Relaxed structures from a DFT study of one NO molecule in amorphous SiO2

They can include metastable forms, forms that only their symmetry keeps from distorting, and reference structures, such as a clean host or a free molecule. Many lattices were held, and may come from another functional. Learned potentials proposed many of the starting structures, and made any amorphous part.

A cell of the film with one added NO (1 N, 73 O and 36 Si atoms, net moment 1 μB), relaxed in r2SCAN+rVV10:
110
Lattice="11.7281 0.0129 -0.0083 0.0129 11.4017 0.174 -0.0083 0.174 11.5722" pbc="T T T"
O 2.475 0.544 0.215
Si 3.409 1.855 0.173
Si 11.48 8.803 0.159
Si 2.373 10.331 0.198
O 3.655 5.305 0.341
Si 5.26 5.407 0.457
O 0.809 9.973 0.461
O 8.793 6.457 0.784
O 7.86 11.174 0.883
O 11.38 3.308 0.968
O 3.237 9.492 1.296
O 10.874 8.041 1.467
O 5.873 9.463 1.485
O 3.851 2.474 1.613
Si 9.377 7.51 1.869
Si 7.36 9.995 1.872
O 5.488 5.661 2.044
O 8.374 8.76 1.976
Si 4.494 9.866 2.245
O 4.384 0.048 2.255
Si 0.085 3.696 2.474
O 1.617 3.274 2.722
Si 4.521 1.541 2.76
O 11.67 5.298 2.833
N 10.934 10.941 2.858
O 6.104 1.796 2.991
O 8.722 1.404 3.279
O 9.498 6.707 3.272
O 7.205 10.694 3.328
O 10.827 2.888 3.426
Si 7.256 0.825 3.628
Si 4.929 5.578 3.575
O 3.846 4.394 3.732
O 4.479 9.311 3.748
Si 2.718 3.254 3.914
O 11.434 10.715 3.888
O 3.573 1.864 4.035
Si 10.828 6.082 3.975
Si 9.431 2.6 4.122
O 8.336 3.804 4.122
O 4.162 6.86 4.183
O 6.265 5.432 4.467
O 11.521 7.344 4.74
Si 4.123 8.285 4.93
O 7.042 0.823 5.221
Si 7.32 4.484 5.197
O 10.511 5.016 5.171
O 1.838 3.379 5.26
O 2.65 8.67 5.495
O 9.746 2.15 5.636
O 6.45 3.327 5.919
O 9.61 8.86 5.913
Si 10.934 7.945 6.141
O 5.126 8.362 6.207
O 8.189 5.3 6.302
Si 6.68 1.818 6.435
Si 9.783 5.312 6.609
Si 2.081 3.716 6.806
O 9.367 11.177 6.83
O 2.271 5.327 6.874
O 0.414 8.711 6.885
Si 9.383 1.331 6.981
Si 2.023 8.846 6.977
O 5.334 1.265 7.083
O 10.35 6.744 7.07
O 7.209 9.6 7.082
Si 8.825 9.692 7.062
O 3.405 3.011 7.351
O 7.914 1.803 7.485
Si 5.824 8.892 7.573
O 0.856 3.252 7.736
O 10.128 4.233 7.746
O 2.395 10.251 7.687
O 2.711 7.694 7.922
O 10.508 1.665 8.083
Si 4.388 2.033 8.136
Si 2.247 6.186 8.234
Si 11.126 3.131 8.382
O 4.884 9.928 8.413
O 9.325 9.176 8.521
O 6.157 7.663 8.599
O 3.572 0.824 8.84
O 0.723 6.258 8.771
Si 3.47 10.611 8.857
O 5.337 2.959 9.087
O 3.097 5.405 9.376
O 7.91 6.135 9.923
O 11.212 3.296 9.977
Si 6.842 7.363 10.041
Si 8.893 9.651 10
O 8.499 11.23 9.983
Si 0.281 6.436 10.307
O 2.911 10.095 10.294
O 10.447 6.2 10.392
O 7.64 8.727 10.498
Si 5.903 2.77 10.602
O 7.338 2.06 10.654
Si 2.642 4.843 10.843
O 0.583 7.934 10.817
O 2.703 3.22 10.888
Si 9.043 5.762 11.017
O 10.164 9.524 10.971
Si 8.349 0.871 11.054
O 4.873 1.651 11.18
O 1.16 5.391 11.18
O 5.787 6.859 11.171
Si 10.358 3.12 11.343
O 9.741 1.622 11.437
O 5.892 4.189 11.419
O 9.122 4.186 11.353

A cell of the film with one added NO (1 N, 73 O and 36 Si atoms, net moment 1 μB), relaxed in r2SCAN+rVV10:
110
Lattice="11.7281 0.0129 -0.0083 0.0129 11.4017 0.174 -0.0083 0.174 11.5722" pbc="T T T"
Si 3.414 1.811 0.249
O 2.501 0.487 0.282
Si 11.494 8.766 0.294
Si 2.393 10.271 0.3
O 3.651 5.26 0.41
Si 5.253 5.381 0.52
O 0.832 9.926 0.595
O 8.777 6.463 0.929
O 7.862 11.175 0.989
O 11.369 3.278 1.141
O 3.263 9.452 1.411
O 10.892 8.013 1.609
O 5.899 9.438 1.594
O 3.816 2.451 1.69
Si 9.386 7.508 2.009
Si 7.374 9.995 1.982
O 5.47 5.629 2.107
O 8.41 8.78 2.106
Si 4.518 9.851 2.348
O 4.418 11.437 2.5
Si 0.08 3.673 2.647
Si 4.531 1.534 2.821
O 1.617 3.263 2.871
O 6.117 1.809 3.014
O 11.656 5.276 2.999
O 8.713 1.426 3.433
O 9.497 6.713 3.419
O 7.21 10.707 3.429
O 10.836 2.875 3.628
Si 4.913 5.58 3.638
Si 7.237 0.842 3.713
O 3.85 4.385 3.85
O 4.515 9.328 3.864
Si 2.741 3.225 4.04
O 3.615 1.846 4.12
Si 10.821 6.082 4.13
O 8.338 3.871 4.186
O 4.136 6.87 4.217
Si 9.399 2.637 4.268
O 6.261 5.499 4.518
O 11.533 7.345 4.874
Si 4.138 8.27 5.01
O 6.926 0.842 5.29
Si 7.302 4.54 5.251
O 10.493 5.04 5.348
O 1.881 3.286 5.399
O 2.664 8.642 5.577
O 9.595 2.25 5.822
O 6.404 3.38 5.933
O 9.694 8.979 6.005
Si 10.953 7.986 6.259
O 5.134 8.31 6.296
O 8.133 5.363 6.38
Si 6.52 1.866 6.464
Si 9.712 5.387 6.749
Si 1.951 3.67 6.946
O 5.118 1.373 7.035
O 2.175 5.279 6.975
O 0.459 8.701 7.013
O 9.273 11.255 6.981
Si 9.187 1.403 7.139
Si 2.069 8.8 7.07
O 7.24 9.531 7.148
O 10.281 6.828 7.181
Si 8.846 9.728 7.168
O 7.684 1.8 7.589
O 3.172 2.973 7.698
O 0.617 3.263 7.737
Si 5.865 8.822 7.652
O 2.502 10.186 7.781
O 9.984 4.37 7.961
O 2.733 7.629 8.001
N 0.388 0.138 8.269
O 10.216 1.802 8.308
Si 4.301 2.012 8.267
Si 2.212 6.146 8.33
Si 10.962 3.219 8.53
O 4.961 9.863 8.532
O 9.364 9.205 8.618
O 6.201 7.586 8.665
O 0.697 6.256 8.891
O 3.643 0.73 9
Si 3.545 10.526 8.987
O 5.328 2.908 9.164
O 3.069 5.362 9.459
O 0.273 11.127 9.53
O 11.188 3.34 10.12
O 7.923 6.102 10.06
Si 6.855 7.331 10.13
Si 8.917 9.629 10.109
O 8.534 11.211 10.104
Si 0.28 6.409 10.439
O 2.949 9.999 10.406
O 10.448 6.189 10.556
O 7.645 8.706 10.566
O 7.356 2.048 10.73
Si 5.912 2.744 10.677
Si 2.631 4.79 10.925
O 2.698 3.167 10.956
O 0.603 7.897 10.959
O 10.158 9.457 11.111
Si 8.363 0.865 11.159
Si 9.041 5.753 11.175
O 5.774 6.843 11.244
O 4.896 1.633 11.287
O 1.155 5.338 11.283
Si 10.355 3.122 11.499
O 5.898 4.172 11.477
O 9.116 4.182 11.536
O 9.748 1.617 11.565

A cell of the film with one added NO (1 N, 73 O and 36 Si atoms, net moment 1 μB), relaxed in r2SCAN+rVV10:
110
Lattice="11.5768 0.2785 -0.1733 0.2785 11.6497 -0.3982 -0.1733 -0.3982 12.0152" pbc="T T T"
O 3.804 11.724 -0.448
O 2.837 7.271 -0.085
O 5.141 8.742 -0.086
Si 1.228 6.985 0.007
Si 5.304 3.133 0.098
O 0.29 8.317 0.116
Si 11.195 0.366 0.213
Si 0.317 3.054 0.58
Si 3.819 8.289 0.736
O 11.55 1.809 0.829
O 4.292 4.174 0.846
O 2.908 9.644 0.798
O 10.868 10.9 0.809
O 9.37 8.614 0.968
Si 10.86 9.3 1.016
O 1.822 3.341 1.075
O 10.858 4.326 1.113
O 5.786 2.054 1.229
O 1.037 6.265 1.425
Si 3.119 3.776 1.91
O 7.098 7.465 1.99
O 9.409 6.218 2.071
O 4.395 7.66 2.123
Si 8.7 7.66 2.124
Si 10.428 5.046 2.478
O 11.31 9.14 2.571
Si 5.134 1.795 2.715
O 3.682 2.523 2.767
O 2.75 4.987 2.92
Si 1.468 5.98 2.946
Si 5.817 7.864 2.921
O 4.864 0.252 3.135
O 5.968 9.445 3.186
O 9.705 3.949 3.375
O 0.123 5.288 3.533
O 9.024 8.341 3.576
O 6.15 2.529 3.731
O 1.317 0.346 3.767
O 1.819 7.322 3.762
Si 10.37 9.186 3.902
Si 5.466 10.794 3.887
N 1.228 1.458 4.107
O 5.87 7.002 4.295
O 9.921 10.68 4.297
O 9.442 1.665 4.509
Si 9.457 3.267 4.785
O 6.661 11.423 4.752
O 4.284 10.387 4.91
O 11.275 8.493 5.043
Si 6.441 3.273 5.129
O 7.977 3.747 5.234
Si 1.284 7.884 5.191
O 5.488 4.563 5.296
Si 9.572 0.405 5.51
O 2.068 9.232 5.584
Si 5.632 6.143 5.654
O 10.552 3.684 5.927
Si 3.248 10.182 6.13
O 1.566 6.683 6.226
O 6.217 2.182 6.305
O 4.248 6.682 6.3
O 10.922 0.613 6.372
Si 6.719 0.652 6.448
O 8.328 0.474 6.569
O 6.843 6.266 6.736
O 2.437 0.008 6.901
Si 2.873 6.345 7.1
Si 10.281 3.918 7.529
O 2.85 4.793 7.463
O 9.063 4.947 7.535
O 3.823 9.524 7.51
O 5.932 0.105 7.745
Si 10.895 1.113 7.914
O 3.225 2.317 7.948
Si 7.856 5.898 7.955
O 9.95 2.427 8.115
Si 2.362 0.977 8.181
O 10.625 11.485 8.331
O 2.762 7.275 8.421
O 7.156 9.535 8.377
O 0.81 1.294 8.491
O 11.47 4.525 8.456
O 8.519 7.282 8.481
Si 3.279 3.778 8.633
Si 6.746 11.066 8.696
Si 3.597 8.597 8.831
O 4.733 4.174 9.193
O 7.143 5.078 9.157
O 5.047 8.082 9.314
Si 8.116 8.601 9.302
O 2.956 0.247 9.481
Si 9.55 11.167 9.487
O 7.818 0.163 9.588
O 9.385 9.547 9.693
O 2.217 3.868 9.843
O 5.628 11.163 9.851
Si 0.65 4.182 10.068
Si 5.927 4.704 10.139
O 2.827 9.291 10.077
O 7.285 8.133 10.622
Si 4.029 0.35 10.667
Si 5.743 7.651 10.707
O 0.553 5.625 10.826
O 5.564 6.063 10.931
O 4.352 1.891 10.97
O 0.053 2.99 11.005
O 9.838 0.249 11.185
O 6.246 3.59 11.294
O 1.055 10.727 11.324
Si 2.541 10.13 11.448

A cell of the film with one added NO (1 N, 73 O and 36 Si atoms, net moment 1 μB), relaxed in r2SCAN+rVV10:
110
Lattice="11.5768 0.2785 -0.1733 0.2785 11.6497 -0.3982 -0.1733 -0.3982 12.0152" pbc="T T T"
O 3.809 11.728 -0.45
O 2.841 7.278 -0.085
O 5.145 8.748 -0.081
Si 1.233 6.991 0.007
Si 5.297 3.134 0.099
O 0.293 8.324 0.114
Si 11.189 0.371 0.222
Si 0.309 3.061 0.581
Si 3.822 8.296 0.74
O 11.521 1.822 0.833
O 4.28 4.172 0.844
O 2.91 9.65 0.802
O 10.863 10.901 0.816
O 9.376 8.603 0.971
Si 10.862 9.3 1.018
O 1.812 3.335 1.088
O 10.86 4.351 1.104
O 5.774 2.052 1.23
O 1.042 6.277 1.427
Si 3.113 3.776 1.914
O 7.096 7.469 1.994
O 9.396 6.211 2.095
O 4.395 7.666 2.127
Si 8.699 7.659 2.131
Si 10.434 5.049 2.482
O 11.313 9.138 2.572
Si 5.128 1.797 2.719
O 3.679 2.529 2.776
O 2.749 4.991 2.921
Si 1.472 5.99 2.947
Si 5.817 7.869 2.925
O 4.853 0.254 3.14
O 5.973 9.451 3.189
O 9.744 3.925 3.371
O 0.126 5.3 3.535
N 1.39 0.236 3.614
O 9.024 8.347 3.579
O 6.149 2.527 3.733
O 1.825 7.329 3.767
Si 10.373 9.188 3.903
Si 5.467 10.797 3.891
O 1.114 1.297 4.005
O 5.87 7.007 4.3
O 9.931 10.684 4.294
O 9.426 1.664 4.524
O 6.662 11.436 4.75
Si 9.461 3.267 4.786
O 4.293 10.381 4.92
O 11.275 8.494 5.046
Si 6.45 3.28 5.125
O 7.981 3.771 5.209
Si 1.285 7.888 5.195
O 5.488 4.564 5.296
Si 9.573 0.402 5.519
O 2.066 9.238 5.589
Si 5.63 6.144 5.657
O 10.552 3.683 5.932
Si 3.248 10.187 6.132
O 1.565 6.686 6.229
O 6.247 2.192 6.309
O 4.246 6.684 6.302
O 10.926 0.611 6.376
Si 6.727 0.655 6.45
O 8.332 0.455 6.58
O 6.839 6.263 6.741
O 2.441 0.017 6.894
Si 2.871 6.35 7.104
Si 10.28 3.915 7.534
O 2.848 4.799 7.468
O 9.056 4.938 7.538
O 3.816 9.533 7.516
O 5.932 0.109 7.744
Si 10.901 1.11 7.918
O 3.227 2.322 7.944
Si 7.853 5.894 7.958
O 9.954 2.424 8.12
Si 2.367 0.98 8.178
O 10.636 11.482 8.336
O 2.759 7.281 8.424
O 7.156 9.534 8.372
O 0.815 1.294 8.492
O 11.467 4.529 8.46
O 8.519 7.278 8.48
Si 3.279 3.781 8.634
Si 6.749 11.066 8.693
Si 3.59 8.605 8.837
O 4.732 4.177 9.195
O 7.142 5.08 9.164
O 5.041 8.094 9.319
Si 8.116 8.599 9.298
O 2.965 0.248 9.475
Si 9.554 11.162 9.486
O 7.824 0.16 9.581
O 9.388 9.542 9.686
O 2.216 3.867 9.845
O 5.634 11.163 9.85
Si 0.65 4.185 10.07
Si 5.923 4.708 10.145
O 2.817 9.298 10.082
O 7.284 8.133 10.619
Si 4.035 0.35 10.664
Si 5.741 7.657 10.708
O 0.558 5.629 10.828
O 5.557 6.069 10.931
O 4.356 1.892 10.963
O 0.053 2.992 11.005
O 9.834 0.241 11.188
O 6.24 3.597 11.302
O 1.057 10.743 11.34
Si 2.54 10.138 11.456

A cell of the film with one added NO (1 N, 73 O and 36 Si atoms, net moment 1 μB), relaxed in r2SCAN+rVV10:
110
Lattice="11.5768 0.2785 -0.1733 0.2785 11.6497 -0.3982 -0.1733 -0.3982 12.0152" pbc="T T T"
O 3.806 11.713 -0.45
O 2.838 7.261 -0.091
O 5.141 8.739 -0.088
Si 1.229 6.976 0.005
Si 5.303 3.119 0.092
O 0.291 8.309 0.112
Si 11.197 0.357 0.204
Si 0.32 3.045 0.572
Si 3.82 8.279 0.732
O 11.554 1.8 0.82
O 4.302 4.165 0.847
O 2.906 9.633 0.795
O 10.87 10.892 0.802
O 1.832 3.339 1.041
O 9.372 8.604 0.966
Si 10.861 9.293 1.012
O 10.872 4.319 1.118
O 5.782 2.03 1.215
O 1.042 6.263 1.428
Si 3.118 3.763 1.898
O 7.101 7.452 1.989
O 9.414 6.208 2.071
O 4.396 7.647 2.117
Si 8.703 7.65 2.123
Si 10.438 5.041 2.48
O 11.312 9.135 2.567
Si 5.129 1.775 2.702
O 3.677 2.503 2.749
O 2.748 4.968 2.914
Si 1.474 5.973 2.946
Si 5.818 7.849 2.917
O 4.865 0.233 3.129
O 5.971 9.43 3.187
O 9.723 3.939 3.377
O 0.127 5.288 3.539
O 9.027 8.334 3.573
O 6.139 2.517 3.72
O 1.829 7.312 3.767
Si 10.372 9.182 3.898
Si 5.468 10.779 3.884
N 1.248 2.191 4.247
O 5.864 6.984 4.29
O 9.921 10.675 4.291
O 9.413 1.664 4.511
O 6.661 11.412 4.748
Si 9.436 3.265 4.783
O 4.285 10.373 4.908
O 11.277 8.49 5.039
Si 6.428 3.265 5.116
O 1.685 2.639 5.229
O 7.956 3.763 5.209
Si 1.285 7.874 5.193
O 5.464 4.548 5.29
Si 9.569 0.401 5.505
Si 5.616 6.127 5.648
O 2.072 9.219 5.592
O 10.527 3.679 5.93
Si 3.255 10.169 6.133
O 1.553 6.67 6.228
O 6.224 2.173 6.294
O 4.233 6.671 6.29
Si 6.721 0.642 6.442
O 10.92 0.619 6.362
O 8.328 0.458 6.569
O 6.825 6.249 6.733
O 2.447 -0.003 6.901
Si 2.863 6.331 7.098
Si 10.265 3.91 7.533
O 2.844 4.78 7.464
O 9.043 4.932 7.537
O 3.833 9.511 7.512
O 5.93 0.101 7.74
Si 10.897 1.107 7.907
O 3.239 2.305 7.959
Si 7.839 5.889 7.952
O 9.947 2.418 8.12
Si 2.365 0.969 8.178
O 10.631 11.476 8.321
O 2.759 7.264 8.418
O 7.146 9.529 8.376
O 0.812 1.292 8.477
O 11.456 4.524 8.454
O 8.505 7.275 8.469
Si 3.274 3.769 8.638
Si 6.745 11.063 8.691
Si 3.601 8.581 8.83
O 4.719 4.181 9.206
O 7.131 5.077 9.159
O 5.048 8.058 9.315
Si 8.111 8.594 9.294
O 2.947 0.234 9.481
Si 9.553 11.157 9.476
O 7.821 0.155 9.579
O 9.384 9.538 9.678
O 2.203 3.854 9.84
O 5.628 11.163 9.846
Si 0.638 4.174 10.066
Si 5.921 4.699 10.148
O 2.833 9.278 10.076
O 7.287 8.126 10.62
Si 4.025 0.342 10.663
Si 5.747 7.641 10.711
O 0.549 5.616 10.828
O 4.342 1.885 10.964
O 0.034 2.982 10.998
O 5.571 6.054 10.951
O 9.84 0.237 11.175
O 6.247 3.574 11.289
O 1.057 10.716 11.317
Si 2.543 10.119 11.445

A cell of the film with one added NO (1 N, 73 O and 36 Si atoms, net moment 1 μB), relaxed in r2SCAN+rVV10:
110
Lattice="11.5768 0.2785 -0.1733 0.2785 11.6497 -0.3982 -0.1733 -0.3982 12.0152" pbc="T T T"
O 2.841 7.265 -0.087
O 5.143 8.742 -0.09
Si 1.234 6.975 0.007
Si 5.303 3.122 0.09
O 0.293 8.306 0.115
Si 11.193 0.356 0.209
Si 0.323 3.042 0.581
Si 3.822 8.286 0.732
O 11.551 1.798 0.828
O 4.294 4.163 0.842
O 2.907 9.64 0.792
O 10.87 10.888 0.806
O 9.375 8.595 0.967
Si 10.862 9.289 1.014
O 1.827 3.329 1.075
O 10.868 4.32 1.113
O 5.785 2.037 1.216
O 1.044 6.259 1.428
Si 3.125 3.763 1.91
O 7.101 7.449 1.99
O 9.414 6.203 2.084
Si 8.704 7.646 2.127
O 4.398 7.658 2.119
Si 10.441 5.035 2.482
O 11.31 9.133 2.57
Si 5.142 1.781 2.706
O 3.695 2.515 2.767
O 2.759 4.977 2.917
Si 1.479 5.972 2.947
Si 5.821 7.853 2.918
O 4.876 0.237 3.127
O 5.982 9.434 3.188
O 9.736 3.926 3.378
O 0.135 5.278 3.537
O 9.025 8.334 3.575
O 6.161 2.515 3.721
O 1.825 7.315 3.765
Si 10.37 9.182 3.901
Si 5.473 10.782 3.883
O 1.06 2.14 4.189
O 5.867 6.989 4.291
O 9.919 10.675 4.295
O 9.406 1.663 4.527
Si 9.443 3.265 4.789
O 6.659 11.416 4.755
O 4.283 10.372 4.899
O 11.275 8.488 5.042
Si 6.44 3.268 5.117
N 1.556 2.572 5.152
O 7.967 3.774 5.213
Si 1.284 7.876 5.191
O 5.472 4.549 5.285
Si 9.568 0.397 5.514
Si 5.621 6.128 5.647
O 2.069 9.224 5.587
O 10.536 3.683 5.934
Si 3.255 10.171 6.126
O 1.557 6.673 6.227
O 6.237 2.179 6.298
O 4.238 6.67 6.291
Si 6.723 0.644 6.449
O 10.921 0.61 6.369
O 8.328 0.448 6.581
O 6.831 6.247 6.733
O 2.45 0.001 6.891
Si 2.866 6.334 7.097
Si 10.273 3.91 7.538
O 2.842 4.784 7.465
O 9.052 4.935 7.542
O 3.831 9.514 7.506
O 5.926 0.108 7.745
Si 10.901 1.106 7.911
O 3.242 2.309 7.949
Si 7.846 5.891 7.952
O 9.951 2.418 8.12
Si 2.369 0.972 8.17
O 10.636 11.48 8.334
O 2.761 7.268 8.416
O 7.15 9.533 8.371
O 0.817 1.29 8.479
O 11.463 4.52 8.461
O 8.51 7.278 8.467
Si 3.279 3.77 8.633
Si 6.745 11.064 8.693
Si 3.599 8.588 8.827
O 4.728 4.179 9.195
O 7.138 5.081 9.162
O 5.047 8.069 9.312
Si 8.113 8.597 9.292
O 2.958 0.236 9.469
Si 9.552 11.16 9.481
O 7.821 0.158 9.581
O 9.384 9.54 9.68
O 2.214 3.852 9.841
O 5.63 11.158 9.851
Si 0.65 4.17 10.07
Si 5.923 4.702 10.143
O 2.828 9.283 10.071
O 7.287 8.127 10.616
Si 4.028 0.343 10.658
Si 5.745 7.646 10.706
O 0.558 5.613 10.829
O 5.564 6.059 10.94
O 4.35 1.885 10.959
O 0.054 2.977 11.006
O 9.831 0.238 11.186
O 6.245 3.582 11.29
O 1.052 10.717 11.316
Si 2.538 10.124 11.441
O 3.626 11.322 11.559

A cell of the film with one added NO (1 N, 73 O and 36 Si atoms, net moment 1 μB), relaxed in r2SCAN+rVV10:
110
Lattice="11.5768 0.2785 -0.1733 0.2785 11.6497 -0.3982 -0.1733 -0.3982 12.0152" pbc="T T T"
O 3.806 11.726 -0.448
O 2.853 7.275 -0.09
O 5.15 8.758 -0.082
Si 1.244 6.99 -0.001
Si 5.294 3.139 0.1
O 0.313 8.328 0.102
Si 11.19 0.369 0.215
O 7.713 11.175 0.348
Si 0.315 3.058 0.574
Si 3.827 8.298 0.736
O 11.533 1.817 0.833
O 4.279 4.181 0.84
O 2.907 9.648 0.797
O 10.868 10.89 0.804
O 9.407 8.554 0.956
Si 10.874 9.287 1.009
O 1.816 3.34 1.079
O 10.867 4.356 1.09
O 5.769 2.062 1.235
O 1.045 6.286 1.423
N 7.846 11.216 1.504
Si 3.114 3.781 1.912
O 7.099 7.482 1.986
O 9.367 6.174 2.115
Si 8.706 7.641 2.128
O 4.4 7.675 2.126
Si 10.438 5.035 2.478
O 11.32 9.141 2.566
Si 5.121 1.797 2.723
O 3.677 2.537 2.776
O 2.747 4.996 2.917
Si 1.471 5.996 2.943
Si 5.823 7.878 2.924
O 4.832 0.254 3.139
O 5.977 9.461 3.19
O 9.795 3.876 3.358
O 0.122 5.309 3.526
O 9.033 8.338 3.568
O 6.141 2.519 3.742
O 1.827 7.332 3.767
Si 10.376 9.187 3.895
Si 5.459 10.806 3.892
O 5.876 7.012 4.296
O 9.928 10.678 4.292
O 9.388 1.658 4.548
Si 9.461 3.262 4.781
O 6.643 11.456 4.754
O 4.285 10.376 4.915
O 11.276 8.494 5.04
Si 6.46 3.29 5.118
O 7.985 3.812 5.163
Si 1.285 7.888 5.196
O 5.488 4.567 5.293
Si 9.566 0.389 5.526
O 2.065 9.236 5.596
Si 5.63 6.148 5.652
O 10.544 3.681 5.933
Si 3.25 10.183 6.137
O 1.562 6.684 6.229
O 6.298 2.212 6.318
O 4.243 6.687 6.291
O 10.919 0.608 6.379
Si 6.732 0.66 6.457
O 8.33 0.417 6.596
O 6.834 6.27 6.741
O 2.444 0.013 6.901
Si 2.872 6.347 7.098
Si 10.271 3.916 7.534
O 2.853 4.795 7.459
O 9.045 4.936 7.537
O 3.824 9.528 7.518
O 5.926 0.125 7.749
Si 10.897 1.114 7.917
O 3.235 2.319 7.946
Si 7.849 5.902 7.958
O 9.946 2.425 8.121
Si 2.365 0.982 8.18
O 10.637 11.492 8.348
O 2.764 7.275 8.421
O 7.152 9.542 8.375
O 0.812 1.306 8.482
O 11.458 4.531 8.459
O 8.519 7.287 8.472
Si 3.282 3.781 8.63
Si 6.744 11.074 8.695
Si 3.595 8.598 8.835
O 4.73 4.185 9.197
O 7.138 5.095 9.169
O 5.044 8.084 9.32
Si 8.115 8.605 9.296
O 2.949 0.253 9.483
Si 9.548 11.17 9.49
O 7.817 0.167 9.589
O 9.385 9.549 9.686
O 2.214 3.865 9.835
O 5.622 11.164 9.846
Si 0.649 4.182 10.065
Si 5.922 4.713 10.149
O 2.821 9.293 10.079
O 7.288 8.129 10.616
Si 4.028 0.353 10.665
Si 5.745 7.656 10.71
O 0.564 5.624 10.826
O 5.557 6.07 10.944
O 4.352 1.894 10.966
O 0.055 2.984 10.997
O 9.824 0.248 11.196
O 6.239 3.596 11.3
O 1.056 10.741 11.328
Si 2.539 10.135 11.449

A cell of the film with one added NO (1 N, 73 O and 36 Si atoms, net moment 1 μB), relaxed in r2SCAN+rVV10:
110
Lattice="11.5768 0.2785 -0.1733 0.2785 11.6497 -0.3982 -0.1733 -0.3982 12.0152" pbc="T T T"
O 3.808 11.726 -0.448
O 2.85 7.277 -0.088
O 5.149 8.759 -0.081
Si 1.242 6.99 -0.001
Si 5.299 3.137 0.099
O 0.307 8.325 0.101
Si 11.189 0.369 0.215
N 7.732 11.178 0.333
Si 0.31 3.058 0.572
Si 3.825 8.301 0.737
O 11.53 1.818 0.831
O 4.277 4.176 0.833
O 2.905 9.651 0.797
O 10.879 10.891 0.81
O 9.4 8.567 0.963
Si 10.874 9.289 1.011
O 1.812 3.341 1.075
O 10.862 4.354 1.09
O 5.774 2.064 1.239
O 1.041 6.284 1.422
O 7.853 11.206 1.492
Si 3.112 3.78 1.906
O 7.1 7.483 1.991
O 9.373 6.181 2.112
Si 8.705 7.644 2.132
O 4.399 7.677 2.127
Si 10.437 5.036 2.477
O 11.321 9.135 2.568
Si 5.118 1.798 2.724
O 3.673 2.535 2.772
O 2.748 4.996 2.911
Si 1.471 5.994 2.941
Si 5.821 7.876 2.927
O 4.835 0.254 3.137
O 5.974 9.456 3.199
O 9.786 3.882 3.359
O 0.124 5.304 3.526
O 9.035 8.339 3.574
O 6.136 2.52 3.746
O 1.827 7.33 3.765
Si 10.379 9.187 3.897
Si 5.465 10.808 3.891
O 5.873 7.006 4.296
O 9.931 10.68 4.289
O 9.391 1.66 4.548
O 6.658 11.461 4.741
Si 9.459 3.264 4.782
O 4.295 10.391 4.924
O 11.283 8.499 5.043
Si 6.458 3.288 5.123
O 7.982 3.809 5.167
Si 1.291 7.89 5.193
O 5.486 4.565 5.302
Si 9.569 0.389 5.526
O 2.077 9.236 5.588
Si 5.63 6.146 5.655
O 10.544 3.683 5.931
Si 3.254 10.188 6.138
O 1.566 6.687 6.228
O 6.298 2.208 6.321
O 4.245 6.688 6.297
O 10.921 0.606 6.381
Si 6.737 0.657 6.452
O 8.335 0.416 6.596
O 6.836 6.271 6.743
O 2.44 0.013 6.905
Si 2.873 6.349 7.101
Si 10.271 3.917 7.532
O 2.852 4.797 7.464
O 9.044 4.937 7.535
O 3.825 9.531 7.519
O 5.927 0.111 7.737
Si 10.895 1.116 7.919
O 3.235 2.32 7.946
Si 7.849 5.9 7.959
O 9.942 2.427 8.118
Si 2.361 0.986 8.182
O 2.762 7.279 8.422
O 7.153 9.534 8.371
O 10.634 11.497 8.354
O 0.809 1.314 8.479
O 11.458 4.532 8.457
O 8.521 7.281 8.481
Si 3.281 3.781 8.633
Si 6.74 11.065 8.686
Si 3.595 8.601 8.837
O 4.728 4.185 9.203
O 7.137 5.091 9.168
O 5.044 8.083 9.32
Si 8.116 8.603 9.296
O 2.938 0.259 9.489
Si 9.543 11.169 9.492
O 7.81 0.161 9.587
O 9.387 9.547 9.682
O 2.212 3.861 9.837
O 5.609 11.15 9.826
Si 0.647 4.181 10.064
O 2.821 9.295 10.08
Si 5.923 4.713 10.151
O 7.287 8.135 10.62
Si 4.027 0.35 10.662
Si 5.744 7.657 10.711
O 0.564 5.624 10.825
O 5.56 6.071 10.945
O 4.367 1.887 10.964
O 0.049 2.985 10.995
O 9.816 0.245 11.202
O 6.244 3.597 11.303
O 1.055 10.745 11.324
Si 2.538 10.138 11.448
